Relaxed structures: Pm-3m Ni3Si(100) on I-42m Cu2ZnGeS4(001)

5 cells of Ni3Si(100) on 2 of Cu2ZnGeS4(001), with [02-1] along [110]; the film is strained by −3.8% and −3.8% in the plane and +3.5% along its normal. The learned potential PET-MAD placed the film on the substrate, for up to three pairs of terminations. DFT then relaxed up to 6 Å on each side of the interface, with the rest of the substrate held and the rest of the film rigid, and the same atoms of each slab alone.

The interface (20 Cu, 10 Ge, 60 Ni, 40 S, 20 Si and 10 Zn atoms), relaxed in r2SCAN+rVV10:
160
Lattice="5.2623 5.2623 0 -5.2623 5.2623 0 0 0 51.84" pbc="T T F"
Cu -2.64 5.267 6.54
Cu 2.623 5.267 6.54
S 1.218 1.538 6.798
S -1.231 3.737 6.798
S 1.218 6.801 6.798
S -1.231 8.999 6.798
Zn -0.003 0.003 8.131
Zn -0.003 5.266 8.131
Ge -2.634 2.635 8.175
Ge 2.628 2.635 8.175
S -3.903 3.926 9.528
S 1.359 3.926 9.528
S -1.363 6.61 9.528
S 3.899 6.61 9.528
Cu 0.004 2.632 10.805
Cu -2.63 5.265 10.832
Cu 2.632 5.265 10.832
Cu 0.004 7.895 10.805
S 1.276 1.276 12.125
S -1.276 3.986 12.125
S 3.986 3.986 12.125
S 1.276 6.538 12.125
Ge 0 0 13.471
Zn -2.631 2.631 13.471
Zn 2.631 2.631 13.471
Ge 0 5.262 13.471
S -1.276 1.276 14.816
S -3.986 3.986 14.816
S 1.276 3.986 14.816
S -1.276 6.538 14.816
Cu 0 2.631 16.116
Cu -2.631 5.262 16.116
Cu 2.631 5.262 16.116
Cu 0 7.894 16.116
S 1.355 1.355 17.415
S -1.355 3.907 17.415
S 3.907 3.907 17.415
S 1.355 6.617 17.415
Zn 0 0 18.761
Ge -2.631 2.631 18.761
Ge 2.631 2.631 18.761
Zn 0 5.262 18.761
S -1.355 1.355 20.106
S -3.907 3.907 20.106
S 1.355 3.907 20.106
S -1.355 6.617 20.106
Cu 0 2.631 21.406
Cu -2.631 5.262 21.406
Cu 2.631 5.262 21.406
Cu 0 7.894 21.406
S 1.276 1.276 22.706
S -1.276 3.986 22.706
S 3.986 3.986 22.706
S 1.276 6.538 22.706
Ge 0 0 24.051
Zn -2.631 2.631 24.051
Zn 2.631 2.631 24.051
Ge 0 5.262 24.051
S -1.276 1.276 25.397
S -3.986 3.986 25.397
S 1.276 3.986 25.397
S -1.276 6.538 25.397
Cu 0 2.631 26.642
Cu -2.631 5.262 26.708
Cu 0.002 7.892 26.713
Cu 2.633 5.261 26.77
S 1.139 1.201 27.929
S -1.135 4.064 27.929
S 1.499 6.812 28.05
S -1.492 8.976 28.051
Zn 4.958 5.242 29.29
Zn 0.309 5.285 29.289
Ge -2.742 3.287 29.355
Ge -2.517 7.241 29.354
S -1.436 1.725 30.572
S 1.448 3.548 30.571
Cu -2.621 5.269 30.94
Cu 2.639 5.266 31.144
S -0.426 6.186 31.54
S 0.443 9.615 31.541
Ni 0.007 2.637 31.845
Ni 1.926 3.619 32.837
Ni 3.352 6.917 32.837
Ni 0.01 7.9 32.816
Ni -3.118 3.773 32.902
Ni -0.912 4.595 32.894
Ni -4.333 5.943 32.894
Ni -2.125 6.765 32.903
Ni 4.111 4.689 32.966
Ni 1.169 5.847 32.966
Si -2.622 5.269 34.637
Si 1.637 7.403 34.608
Si -1.618 8.396 34.608
Si -0.533 1.07 34.663
Ni 1.573 2.104 34.666
Ni -1.554 3.17 34.665
Si 0.551 4.205 34.664
Ni 2.64 5.268 34.691
Ni -0.494 6.345 34.677
Ni 0.514 9.454 34.677
Ni 0.009 2.637 36.44
Ni -1.04 4.746 36.441
Ni -4.203 5.79 36.441
Ni -3.151 3.695 36.454
Ni 2.12 3.68 36.454
Ni 4.215 4.746 36.454
Ni 1.066 5.791 36.455
Ni -2.092 6.842 36.454
Ni 3.161 6.856 36.454
Ni 0.009 7.9 36.452
Si -0.517 1.059 38.243
Ni 1.588 2.111 38.243
Ni -1.569 3.163 38.243
Si 0.536 4.216 38.243
Si -2.622 5.269 38.243
Ni 2.641 5.269 38.243
Ni -0.517 6.321 38.243
Si 1.588 7.373 38.243
Si -1.569 8.426 38.243
Ni 0.536 9.478 38.243
Ni 0.01 2.637 40.033
Ni -3.148 3.69 40.033
Ni 2.114 3.69 40.033
Ni -1.043 4.742 40.033
Ni 4.219 4.742 40.033
Ni -4.2 5.795 40.033
Ni 1.062 5.795 40.033
Ni -2.095 6.847 40.033
Ni 3.167 6.847 40.033
Ni 0.009 7.9 40.033
Si -0.515 1.06 41.808
Ni 1.588 2.112 41.813
Ni -1.569 3.164 41.813
Si 0.537 4.217 41.808
Si -2.62 5.27 41.808
Ni 2.641 5.269 41.813
Ni -0.517 6.322 41.813
Si 1.59 7.375 41.808
Si -1.567 8.427 41.808
Ni 0.536 9.479 41.813
Ni 0.009 2.639 43.604
Ni -3.149 3.691 43.604
Ni 2.114 3.692 43.604
Ni -1.044 4.744 43.604
Ni 4.218 4.744 43.604
Ni -4.201 5.796 43.604
Ni 1.061 5.796 43.604
Ni -2.096 6.849 43.604
Ni 3.166 6.849 43.604
Ni 0.009 7.901 43.604
Si -0.516 1.061 45.289
Si 0.537 4.218 45.289
Si -2.621 5.271 45.289
Si 1.589 7.375 45.289
Si -1.568 8.428 45.289
Ni 1.588 2.113 45.434
Ni -1.57 3.165 45.434
Ni 2.64 5.27 45.434
Ni -0.517 6.322 45.434
Ni 0.535 9.48 45.434

The strained slab of Pm-3m Ni3Si(100) alone (60 Ni and 20 Si atoms), relaxed in r2SCAN+rVV10:
80
Lattice="5.2623 5.2623 0 -5.2623 5.2623 0 0 0 25.6" pbc="T T F"
Ni 0.014 2.639 6.515
Ni -3.143 3.691 6.515
Ni 2.119 3.691 6.515
Ni -1.038 4.744 6.515
Ni 4.224 4.744 6.515
Ni -4.196 5.796 6.515
Ni 1.067 5.796 6.515
Ni -2.091 6.849 6.515
Ni 3.172 6.848 6.515
Ni 0.014 7.901 6.515
Si -0.512 1.06 8.225
Si 0.541 4.217 8.225
Si -2.617 5.27 8.225
Si 1.593 7.375 8.225
Si -1.564 8.427 8.225
Ni 1.593 2.112 8.26
Ni -1.564 3.165 8.26
Ni 2.646 5.27 8.26
Ni -0.512 6.322 8.26
Ni 0.54 9.479 8.26
Ni 0.014 2.638 10.045
Ni -3.143 3.691 10.045
Ni 2.119 3.691 10.045
Ni -1.038 4.743 10.045
Ni 4.224 4.743 10.045
Ni -4.196 5.796 10.045
Ni 1.067 5.796 10.045
Ni -2.091 6.848 10.045
Ni 3.172 6.848 10.045
Ni 0.014 7.901 10.045
Si -0.512 1.06 11.84
Ni 1.593 2.112 11.84
Ni -1.564 3.164 11.84
Si 0.541 4.217 11.84
Si -2.617 5.269 11.84
Ni 2.646 5.269 11.84
Ni -0.512 6.322 11.84
Si 1.593 7.374 11.84
Si -1.564 8.427 11.84
Ni 0.541 9.479 11.84
Ni 0.014 2.638 13.63
Ni -3.143 3.691 13.63
Ni 2.119 3.691 13.63
Ni -1.038 4.743 13.63
Ni 4.224 4.743 13.63
Ni -4.195 5.796 13.63
Ni 1.067 5.796 13.63
Ni -2.091 6.848 13.63
Ni 3.172 6.848 13.63
Ni 0.014 7.901 13.63
Si -0.51 1.061 15.405
Ni 1.593 2.113 15.411
Ni -1.564 3.165 15.411
Si 0.542 4.218 15.405
Si -2.615 5.271 15.405
Ni 2.646 5.27 15.411
Ni -0.512 6.323 15.411
Si 1.595 7.376 15.405
Si -1.562 8.428 15.405
Ni 0.541 9.48 15.411
Ni 0.014 2.64 17.201
Ni -3.144 3.692 17.201
Ni 2.119 3.693 17.201
Ni -1.039 4.745 17.201
Ni 4.223 4.745 17.201
Ni -4.196 5.797 17.201
Ni 1.066 5.797 17.201
Ni -2.091 6.85 17.201
Ni 3.171 6.85 17.201
Ni 0.014 7.902 17.201
Si -0.511 1.062 18.886
Si 0.542 4.219 18.886
Si -2.616 5.271 18.886
Si 1.594 7.376 18.886
Si -1.563 8.429 18.886
Ni 1.593 2.114 19.031
Ni -1.565 3.166 19.031
Ni 2.645 5.271 19.031
Ni -0.512 6.323 19.031
Ni 0.54 9.481 19.031

The interface (20 Cu, 10 Ge, 60 Ni, 40 S, 20 Si and 10 Zn atoms), relaxed in r2SCAN+rVV10:
160
Lattice="5.2623 5.2623 0 -5.2623 5.2623 0 0 0 53.76" pbc="T T F"
Cu -2.64 5.267 7.224
Cu 2.623 5.267 7.224
S 1.218 1.538 7.482
S -1.231 3.737 7.481
S 1.218 6.801 7.482
S -1.231 8.999 7.481
Zn -0.003 0.003 8.814
Zn -0.003 5.266 8.814
Ge -2.634 2.635 8.859
Ge 2.628 2.635 8.859
S -3.903 3.926 10.212
S 1.359 3.926 10.212
S -1.363 6.61 10.212
S 3.899 6.61 10.212
Cu 0.004 2.632 11.489
Cu -2.63 5.265 11.516
Cu 2.632 5.265 11.516
Cu 0.004 7.895 11.489
S 1.276 1.276 12.809
S -1.276 3.986 12.809
S 3.986 3.986 12.809
S 1.276 6.538 12.809
Ge 0 0 14.154
Zn -2.631 2.631 14.154
Zn 2.631 2.631 14.154
Ge 0 5.262 14.154
S -1.276 1.276 15.5
S -3.986 3.986 15.5
S 1.276 3.986 15.5
S -1.276 6.538 15.5
Cu 0 2.631 16.8
Cu -2.631 5.262 16.8
Cu 2.631 5.262 16.8
Cu 0 7.894 16.8
S 1.355 1.355 18.099
S -1.355 3.907 18.099
S 3.907 3.907 18.099
S 1.355 6.617 18.099
Zn 0 0 19.445
Ge -2.631 2.631 19.445
Ge 2.631 2.631 19.445
Zn 0 5.262 19.445
S -1.355 1.355 20.79
S -3.907 3.907 20.79
S 1.355 3.907 20.79
S -1.355 6.617 20.79
Cu 0 2.631 22.09
Cu -2.631 5.262 22.09
Cu 2.631 5.262 22.09
Cu 0 7.894 22.09
S 1.276 1.276 23.389
S -1.276 3.986 23.389
S 3.986 3.986 23.389
S 1.276 6.538 23.389
Ge 0 0 24.735
Zn -2.631 2.631 24.735
Zn 2.631 2.631 24.735
Ge 0 5.262 24.735
S -1.276 1.276 26.08
S -3.986 3.986 26.08
S 1.276 3.986 26.08
S -1.276 6.538 26.08
Cu 2.632 5.262 27.349
Cu 0.001 2.63 27.37
Cu -2.63 5.261 27.382
Cu 0 7.893 27.391
S 1.343 1.348 28.671
S -1.344 3.909 28.671
S 3.918 3.95 28.655
S 1.34 6.568 28.655
Ge -2.544 7.835 29.975
Ge 2.542 7.944 29.972
Zn -0.079 0.092 30.069
Zn 0.075 5.164 30.073
S -1.221 6.63 31.319
S 1.215 9.146 31.312
S -1.385 1.567 31.426
S 1.376 3.68 31.429
Cu 2.626 5.256 32.33
Cu -2.642 5.259 32.42
Ni 2.04 3.597 33.973
Ni 3.192 6.911 33.98
Ni -0.013 7.883 34.058
Ni -0.992 4.693 34.165
Ni -4.299 5.808 34.164
Si -3.144 3.749 34.282
Si 4.175 4.716 34.288
Si 1.059 5.788 34.288
Si -2.147 6.755 34.283
Si -0.014 2.62 34.355
Ni 2.617 5.252 35.907
Ni -0.537 6.314 35.946
Ni 1.583 7.367 35.894
Ni -1.612 8.399 35.892
Ni 0.508 9.451 35.947
Ni -0.565 1.038 35.969
Ni 1.564 2.095 35.964
Ni -1.592 3.146 35.965
Ni 0.537 4.202 35.969
Ni -2.646 5.251 36.003
Ni 2.106 3.678 37.734
Ni -1.058 4.727 37.74
Ni -4.233 5.776 37.74
Ni 3.127 6.824 37.734
Ni -0.015 7.883 37.722
Si -0.015 2.62 37.795
Si -3.174 3.666 37.798
Si 4.194 4.715 37.773
Si 1.039 5.788 37.773
Si -2.118 6.837 37.798
Ni -0.541 1.042 39.544
Ni 1.564 2.094 39.544
Ni -1.593 3.146 39.544
Ni 0.512 4.199 39.544
Ni -2.646 5.251 39.544
Ni 2.617 5.251 39.544
Ni -0.541 6.304 39.544
Ni 1.564 7.356 39.544
Ni -1.593 8.409 39.544
Ni 0.512 9.461 39.544
Si -0.015 2.62 41.334
Si -3.172 3.673 41.334
Ni 2.09 3.673 41.334
Ni -1.067 4.725 41.334
Si 4.195 4.725 41.334
Ni -4.224 5.778 41.334
Si 1.038 5.778 41.334
Si -2.119 6.83 41.334
Ni 3.143 6.83 41.334
Ni -0.014 7.883 41.334
Ni -0.542 1.042 43.109
Ni 1.563 2.095 43.11
Ni -1.594 3.147 43.11
Ni 0.511 4.2 43.109
Ni -2.647 5.252 43.109
Ni 2.616 5.252 43.11
Ni -0.542 6.305 43.11
Ni 1.563 7.357 43.109
Ni -1.594 8.409 43.109
Ni 0.511 9.462 43.11
Si -0.014 2.623 44.918
Si -3.171 3.675 44.918
Ni 2.089 3.674 44.879
Ni -1.069 4.727 44.879
Si 4.196 4.728 44.918
Ni -4.226 5.779 44.879
Si 1.039 5.78 44.918
Si -2.119 6.832 44.918
Ni 3.141 6.832 44.879
Ni -0.016 7.884 44.879
Ni -0.543 1.044 46.605
Ni 1.563 2.097 46.605
Ni -1.595 3.149 46.605
Ni 0.509 4.202 46.605
Ni -2.649 5.254 46.605
Ni 2.615 5.254 46.605
Ni -0.542 6.307 46.605
Ni 1.561 7.359 46.605
Ni -1.596 8.411 46.605
Ni 0.51 9.464 46.605

The strained slab of Pm-3m Ni3Si(100) alone (60 Ni and 20 Si atoms), relaxed in r2SCAN+rVV10:
80
Lattice="5.2623 5.2623 0 -5.2623 5.2623 0 0 0 25.6" pbc="T T F"
Ni 2.088 3.669 6.511
Ni -1.069 4.721 6.511
Ni -4.227 5.774 6.511
Ni 3.14 6.826 6.511
Ni -0.017 7.879 6.511
Si -0.017 2.616 6.706
Si -3.174 3.669 6.706
Si 4.193 4.721 6.706
Si 1.035 5.774 6.706
Si -2.122 6.826 6.706
Ni -0.543 1.038 8.369
Ni 1.562 2.09 8.368
Ni -1.596 3.143 8.368
Ni 0.509 4.195 8.369
Ni -2.648 5.248 8.369
Ni 2.614 5.248 8.368
Ni -0.543 6.3 8.368
Ni 1.562 7.353 8.369
Ni -1.596 8.405 8.369
Ni 0.509 9.457 8.368
Si -0.017 2.616 10.21
Si -3.174 3.669 10.21
Ni 2.088 3.669 10.159
Ni -1.069 4.721 10.159
Si 4.193 4.721 10.21
Ni -4.227 5.774 10.159
Si 1.035 5.774 10.21
Si -2.122 6.826 10.21
Ni 3.14 6.826 10.159
Ni -0.017 7.879 10.159
Ni -0.543 1.038 11.97
Ni 1.562 2.09 11.97
Ni -1.596 3.143 11.97
Ni 0.509 4.195 11.97
Ni -2.648 5.247 11.97
Ni 2.614 5.247 11.97
Ni -0.543 6.3 11.97
Ni 1.562 7.352 11.97
Ni -1.596 8.405 11.97
Ni 0.509 9.457 11.97
Si -0.017 2.616 13.76
Si -3.175 3.669 13.76
Ni 2.088 3.669 13.76
Ni -1.07 4.721 13.76
Si 4.193 4.721 13.76
Ni -4.227 5.774 13.76
Si 1.035 5.774 13.76
Si -2.122 6.826 13.76
Ni 3.14 6.826 13.76
Ni -0.017 7.879 13.76
Ni -0.544 1.038 15.535
Ni 1.561 2.091 15.536
Ni -1.597 3.143 15.536
Ni 0.508 4.196 15.535
Ni -2.649 5.248 15.535
Ni 2.613 5.248 15.536
Ni -0.544 6.301 15.536
Ni 1.56 7.353 15.535
Ni -1.597 8.406 15.535
Ni 0.508 9.458 15.536
Si -0.016 2.619 17.344
Si -3.174 3.671 17.344
Ni 2.086 3.67 17.306
Ni -1.071 4.723 17.306
Si 4.193 4.724 17.344
Ni -4.229 5.775 17.306
Si 1.036 5.776 17.344
Si -2.122 6.829 17.344
Ni 3.138 6.828 17.306
Ni -0.019 7.88 17.306
Ni -0.546 1.04 19.031
Ni 1.56 2.093 19.031
Ni -1.597 3.145 19.031
Ni 0.506 4.198 19.031
Ni -2.651 5.25 19.031
Ni 2.612 5.25 19.031
Ni -0.545 6.303 19.031
Ni 1.559 7.355 19.031
Ni -1.599 8.407 19.031
Ni 0.508 9.46 19.031
